Relaxed surfaces of MnSnCo2 (Fm-3m)

Miller indices refer to the conventional cell with roughly a = 6.0 Å. A slab's termination, or an adsorbate's site, needn't be the most stable one. Unless it was free, the lattice is the bulk crystal's, which may come from another functional.

A (110) slab (10 Co, 5 Mn and 5 Sn atoms, net moment 30.2 μB), relaxed in r2SCAN:
20
Lattice="4.2078 0 0 0 5.9507 0 0 0 22.6956" pbc="T T F"
Sn 0 2.975 7.021
Co 2.104 1.457 7.098
Co 2.104 4.494 7.098
Mn 0 0 7.246
Co 0 1.516 9.219
Mn 2.104 2.975 9.219
Co 0 4.434 9.219
Sn 2.104 0 9.262
Mn 0 0 11.348
Co 2.104 1.496 11.348
Sn 0 2.975 11.348
Co 2.104 4.455 11.348
Sn 2.104 0 13.434
Co 0 1.516 13.476
Mn 2.104 2.975 13.476
Co 0 4.434 13.476
Mn 0 0 15.449
Co 2.104 1.457 15.598
Co 2.104 4.494 15.598
Sn 0 2.975 15.675

A (311) slab (24 Co, 12 Mn and 12 Sn atoms, net moment 75.5 μB), relaxed in r2SCAN:
48
Lattice="7.2881 0 0 2.4294 8.0573 0 0 0 25.0452" pbc="T T F"
Sn 2.695 3.581 6.952
Co 3.482 7.744 7.591
Co 7.629 4.301 7.707
Mn 3.546 1.092 8.08
Mn 4.833 5.168 8.079
Co 1.24 1.955 8.413
Co 2.4 5.732 8.424
Sn 6.057 2.487 8.805
Sn 7.315 6.672 8.808
Co 4.849 7.329 9.33
Co 3.675 3.288 9.371
Mn 7.265 0.002 9.807
Mn 1.263 4.02 9.954
Co 6.102 4.753 10.216
Co 4.834 0.743 10.25
Sn 2.397 1.486 10.735
Sn 3.642 5.485 10.749
Co 7.255 2.198 11.147
Co 8.491 6.238 11.15
Mn 4.876 2.938 11.617
Mn 6.083 6.943 11.609
Co 2.442 3.661 12.122
Co 3.643 7.69 12.055
Sn 6.073 0.364 12.521
Sn 7.288 4.397 12.524
Co 3.631 1.1 12.924
Co 4.86 5.129 12.99
Mn 1.197 1.823 13.428
Mn 2.42 5.875 13.436
Co 6.106 2.563 13.898
Co 7.3 6.58 13.895
Sn 3.677 3.275 14.31
Sn 4.86 7.334 14.297
Co 7.26 0.008 14.829
Co 1.239 4.018 14.795
Mn 4.81 0.741 15.091
Mn 6.097 4.759 15.238
Co 2.399 1.473 15.674
Co 3.654 5.489 15.716
Sn 7.304 2.274 16.24
Sn 8.476 6.146 16.237
Co 4.833 2.807 16.633
Co 6.103 7.086 16.621
Mn 2.528 3.67 16.965
Mn 3.67 7.65 16.966
Co 5.733 0.46 17.338
Co 5.02 5.074 17.454
Sn 3.379 1.18 18.093

A (331) slab (32 Co, 16 Mn and 16 Sn atoms, net moment 95.5 μB), relaxed in r2SCAN:
64
Lattice="8.4156 0 0 2.1039 9.1707 0 0 0 25.2015" pbc="T T F"
Mn 2.095 9.033 7.293
Sn 6.31 6.059 7.612
Sn 2.111 6.204 7.688
Co 4.301 7.635 7.651
Co 8.334 7.609 7.664
Co 4.188 4.788 8.183
Co 8.437 4.788 8.184
Mn 2.095 3.413 8.616
Mn 6.322 3.41 8.593
Co 4.205 1.999 8.807
Co 8.415 1.973 8.828
Sn 2.113 0.534 9.127
Sn 6.299 0.532 9.107
Co 6.313 8.146 9.274
Co 2.103 8.153 9.538
Mn 4.203 6.726 9.903
Mn 8.424 6.719 9.905
Co 2.105 5.331 10.209
Co 6.314 5.322 10.189
Sn 4.206 3.874 10.585
Sn 8.418 3.872 10.59
Co 2.104 2.394 10.918
Co 6.313 2.4 10.885
Mn 8.419 0.949 11.225
Mn 4.204 0.956 11.2
Co 8.421 8.7 11.538
Co 4.203 8.707 11.558
Sn 2.105 7.246 11.94
Sn 6.311 7.272 11.862
Co 4.219 5.813 12.274
Co 8.405 5.809 12.27
Mn 2.106 4.342 12.605
Mn 6.31 4.346 12.597
Co 4.197 2.875 12.928
Co 8.426 2.879 12.931
Sn 2.105 1.416 13.339
Sn 6.31 1.442 13.262
Co 6.317 9.152 13.643
Co 10.514 9.159 13.663
Mn 4.211 7.732 14.001
Mn 8.412 7.739 13.977
Co 2.103 6.288 14.317
Co 6.312 6.294 14.283
Sn 4.209 4.814 14.616
Sn 8.413 4.816 14.611
Co 2.102 3.366 15.012
Co 6.311 3.357 14.992
Mn 4.213 1.962 15.299
Mn 8.407 1.969 15.297
Co 6.313 0.535 15.664
Co 2.102 0.542 15.928
Sn 2.117 8.156 16.094
Sn 6.303 8.154 16.075
Co 4.211 6.689 16.395
Co 8.416 6.715 16.374
Mn 2.093 5.278 16.609
Mn 6.32 5.275 16.586
Co 4.228 3.9 17.018
Co 8.394 3.9 17.017
Co 8.497 1.079 17.538
Sn 6.305 2.484 17.513
Co 4.115 1.053 17.55
Sn 2.106 2.629 17.589
Mn 8.424 8.825 17.908

A (210) slab (32 Co, 16 Mn and 16 Sn atoms, net moment 98.7 μB), relaxed in r2SCAN:
64
Lattice="5.9507 0 0 0 13.3062 0 0 0 24.9249" pbc="T T F"
Sn 2.975 4.05 7.082
Mn 0 3.969 7.232
Co 1.506 2.001 7.779
Co 4.445 2.001 7.779
Co 1.238 9.038 7.874
Co 4.713 9.038 7.874
Sn 0 6.729 8.33
Sn 2.975 13.193 8.336
Mn 0 0.034 8.504
Mn 2.975 6.714 8.525
Co 1.367 11.199 8.995
Co 4.584 11.199 8.995
Co 1.485 4.719 9.094
Co 4.466 4.719 9.094
Sn 0 2.68 9.803
Mn 2.975 2.679 9.77
Sn 2.975 9.322 9.835
Mn 0 9.312 9.989
Co 1.511 0.654 10.396
Co 4.44 0.654 10.396
Co 1.468 7.318 10.469
Co 4.482 7.318 10.469
Mn 0 5.339 11.118
Sn 2.975 5.32 11.138
Sn 0 11.966 11.094
Mn 2.975 11.956 11.062
Co 1.487 3.335 11.791
Co 4.464 3.335 11.791
Co 1.498 9.991 11.855
Co 4.453 9.991 11.855
Mn 0 1.329 12.427
Sn 2.975 1.335 12.407
Sn 0 7.979 12.518
Mn 2.975 7.986 12.498
Co 1.489 5.98 13.134
Co 4.462 5.98 13.134
Co 1.477 12.63 13.07
Co 4.473 12.63 13.07
Sn 0 3.994 13.786
Mn 2.975 3.975 13.807
Sn 2.975 10.654 13.831
Mn 0 10.665 13.863
Co 1.507 1.996 14.456
Co 4.444 1.996 14.456
Co 1.465 8.66 14.529
Co 4.486 8.66 14.529
Mn 2.975 0.003 14.936
Sn 2.975 6.635 15.122
Sn 0 13.298 15.09
Mn 0 6.635 15.154
Co 1.491 4.595 15.831
Co 4.46 4.595 15.831
Co 1.608 11.422 15.929
Co 4.342 11.422 15.929
Mn 0 2.601 16.4
Mn 2.975 9.28 16.421
Sn 2.975 2.585 16.595
Sn 0 9.427 16.589
Co 1.737 0.277 17.051
Co 4.213 0.277 17.051
Co 1.469 7.313 17.146
Co 4.481 7.313 17.146
Mn 2.975 5.345 17.693
Sn 0 5.264 17.843
